Relaxed crystal structures

SrCl2·2H2O (C2/c), relaxed in r2SCAN+rVV10:
{"group": "C2/c", "cell": {"a": 11.598, "b": 6.359, "c": 6.633, "beta": 106.23}, "sites": [["Sr", "4e", 0, 0.2391, 0.25], ["O", "8f", 0.1095, 0.0838, 0.9735], ["H", "8f", 0.1222, 0.1966, 0.88], ["H", "8f", 0.1904, 0.0467, 0.0572], ["Cl", "8f", 0.1477, 0.4067, 0.6564]]}

Sr(OH)Cl·H2O (Cm), relaxed in r2SCAN+rVV10:
{"group": "Cm", "cell": {"a": 7.078, "b": 4.22, "c": 6.898, "beta": 103.73}, "sites": [["Sr", "2a", 0, 0, 0], ["Cl", "2a", 0.6009, 0, 0.7218], ["O", "2a", 0.3638, 0, 0.0979], ["O", "2a", 0.1104, 0, 0.3835], ["H", "2a", 0.3683, 0, 0.2389], ["H", "4b", 0.1177, 0.1797, 0.4733]]}

Sr(OH)Cl·H2O (Cm), relaxed in r2SCAN:
{"group": "Cm", "cell": {"a": 7.153, "b": 4.234, "c": 6.943, "beta": 102.8}, "sites": [["Sr", "2a", 0, 0, 0], ["Cl", "2a", 0.6071, 0, 0.7242], ["O", "2a", 0.3604, 0, 0.0955], ["O", "2a", 0.1038, 0, 0.3823], ["H", "2a", 0.3644, 0, 0.2353], ["H", "4b", 0.1122, 0.1788, 0.4715]]}

Sr(OH)Cl·2H2O (Cm), relaxed in r2SCAN+rVV10:
{"group": "Cm", "cell": {"a": 7.2, "b": 4.226, "c": 7.92, "beta": 91.65}, "sites": [["Sr", "2a", 0, 0, 0], ["O", "2a", 0.0126, 0, 0.3412], ["O", "2a", 0.3383, 0, 0.0832], ["O", "2a", 0.3518, 0, 0.4766], ["H", "2a", 0.2161, 0, 0.4523], ["H", "2a", 0.3333, 0, 0.2043], ["H", "2a", 0.3749, 0, 0.5979], ["H", "4b", 0.452, 0.316, 0.3937], ["Cl", "2a", 0.6576, 0, 0.7708]]}

Sr(OH)Cl·2H2O (Cm), relaxed in r2SCAN+rVV10:
{"group": "Cm", "cell": {"a": 7.045, "b": 4.195, "c": 8.627, "beta": 97.78}, "sites": [["Sr", "2a", 0, 0, 0], ["Cl", "2a", 0.2984, 0, 0.7818], ["O", "2a", 0.6724, 0, 0.0793], ["O", "2a", 0.0385, 0, 0.3013], ["O", "2a", 0.682, 0, 0.5107], ["H", "2a", 0.7159, 0, 0.1904], ["H", "4b", 0.0462, 0.1844, 0.3694], ["H", "4b", 0.7083, 0.1789, 0.5825]]}

Sr(OH)2·H2O (Cm), relaxed in r2SCAN+rVV10:
{"group": "Cm", "cell": {"a": 6.969, "b": 4.123, "c": 5.939, "beta": 112.67}, "sites": [["Sr", "2a", 0, 0, 0], ["O", "2a", 0.3799, 0, 0.126], ["O", "2a", 0.1619, 0, 0.4892], ["O", "2a", 0.5938, 0, 0.7327], ["H", "2a", 0.4294, 0, 0.3013], ["H", "2a", 0.4434, 0, 0.641], ["H", "4b", 0.135, 0.1927, 0.5757]]}
